Relaxed surfaces of TiIn (P4/mmm)

Miller indices refer to the conventional cell with roughly a = 3.0 Å, c = 4.2 Å. A slab's termination, or an adsorbate's site, needn't be the most stable one. Unless it was free, the lattice is the bulk crystal's, which may come from another functional.

A (101) slab (10 In and 10 Ti atoms), relaxed in r2SCAN:
20
Lattice="5.2447 0 0 0 5.9591 0 0 0 24.5081" pbc="T T F"
In 0.865 1.49 7.09
In 0.865 4.469 7.09
Ti 3.462 0 7.461
Ti 3.462 2.98 7.461
Ti 1.868 0 9.782
In 4.521 1.49 9.772
Ti 1.868 2.98 9.782
In 4.521 4.469 9.772
Ti 0.167 0 12.254
In 2.789 1.49 12.254
Ti 0.167 2.98 12.254
In 2.789 4.469 12.254
Ti 3.71 0 14.726
In 1.057 1.49 14.737
Ti 3.71 2.98 14.726
In 1.057 4.469 14.737
Ti 2.116 0 17.047
Ti 2.116 2.98 17.047
In 4.713 1.49 17.419
In 4.713 4.469 17.419

A (110) slab (10 In and 10 Ti atoms), relaxed in r2SCAN:
20
Lattice="4.2137 0 0 0 8.6322 0 0 0 23.1274" pbc="T T F"
In 0 2.158 7.215
In 0 6.474 7.215
Ti 2.107 0 7.452
Ti 2.107 4.316 7.452
In 2.107 2.158 9.427
In 2.107 6.474 9.427
Ti 0 0 9.478
Ti 0 4.316 9.478
Ti 2.107 0 11.564
In 0 2.158 11.564
Ti 2.107 4.316 11.564
In 0 6.474 11.564
Ti 0 0 13.65
Ti 0 4.316 13.65
In 2.107 2.158 13.701
In 2.107 6.474 13.701
Ti 2.107 0 15.675
Ti 2.107 4.316 15.675
In 0 2.158 15.912
In 0 6.474 15.912

A (201) slab (32 In and 32 Ti atoms), relaxed in r2SCAN:
64
Lattice="5.9591 0 0 0 18.2639 0 0 0 25.9659" pbc="T T F"
In 1.49 0.421 7.434
In 4.469 0.421 7.434
Ti 0 6.889 8.294
Ti 2.98 6.889 8.294
Ti 0 16.285 8.321
Ti 2.98 16.285 8.321
In 1.49 4.398 8.522
In 4.469 4.398 8.522
In 1.49 13.722 8.569
In 4.469 13.722 8.569
Ti 0 2.01 9.523
Ti 2.98 2.01 9.523
Ti 0 11.341 9.576
Ti 2.98 11.341 9.576
In 1.49 8.814 9.907
In 4.469 8.814 9.907
In 1.49 17.839 10.332
In 4.469 17.839 10.332
Ti 0 6.17 10.824
Ti 2.98 6.17 10.824
Ti 0 15.319 10.959
Ti 2.98 15.319 10.959
In 1.49 3.644 11.523
In 4.469 3.644 11.523
In 1.49 12.862 11.588
In 4.469 12.862 11.588
Ti 0 10.334 12.198
Ti 2.98 10.334 12.198
Ti 0 1.16 12.405
Ti 2.98 1.16 12.405
In 1.49 7.812 12.83
In 4.469 7.812 12.83
In 1.49 16.859 13.136
In 4.469 16.859 13.136
Ti 0 5.247 13.561
Ti 2.98 5.247 13.561
Ti 0 14.337 13.768
Ti 2.98 14.337 13.768
In 1.49 2.763 14.443
In 4.469 2.763 14.443
In 1.49 11.809 14.378
In 4.469 11.809 14.378
Ti 0 9.351 15.007
Ti 2.98 9.351 15.007
Ti 0 0.237 15.142
Ti 2.98 0.237 15.142
In 1.49 6.832 15.634
In 4.469 6.832 15.634
In 1.49 15.856 16.059
In 4.469 15.856 16.059
Ti 0 4.397 16.443
Ti 2.98 4.397 16.443
Ti 0 13.33 16.389
Ti 2.98 13.33 16.389
In 1.49 2.009 17.444
In 4.469 2.009 17.444
In 1.49 10.949 17.397
In 4.469 10.949 17.397
Ti 0 8.386 17.645
Ti 2.98 8.386 17.645
Ti 0 17.782 17.672
Ti 2.98 17.782 17.672
In 1.49 5.986 18.532
In 4.469 5.986 18.532

A (100) slab (16 In and 16 Ti atoms), relaxed in r2SCAN:
32
Lattice="5.9591 0 0 0 8.6322 0 0 0 26.6181" pbc="T T F"
Ti 0 0 7.815
Ti 2.98 0 7.815
In 1.49 2.337 8.701
In 4.469 2.337 8.701
In 1.49 6.295 8.701
In 4.469 6.295 8.701
Ti 0 0 10.397
Ti 2.98 0 10.397
Ti 0 4.316 10.362
Ti 2.98 4.316 10.362
In 1.49 2.171 11.803
In 4.469 2.171 11.803
In 1.49 6.461 11.803
In 4.469 6.461 11.803
Ti 0 0 13.299
Ti 2.98 0 13.299
Ti 0 4.316 13.319
Ti 2.98 4.316 13.319
In 1.49 2.145 14.816
In 4.469 2.145 14.816
In 1.49 6.487 14.816
In 4.469 6.487 14.816
Ti 0 4.316 16.221
Ti 2.98 4.316 16.221
Ti 0 0 16.256
Ti 2.98 0 16.256
In 1.49 1.979 17.918
In 4.469 1.979 17.918
In 1.49 6.653 17.918
In 4.469 6.653 17.918
Ti 0 4.316 18.803
Ti 2.98 4.316 18.803
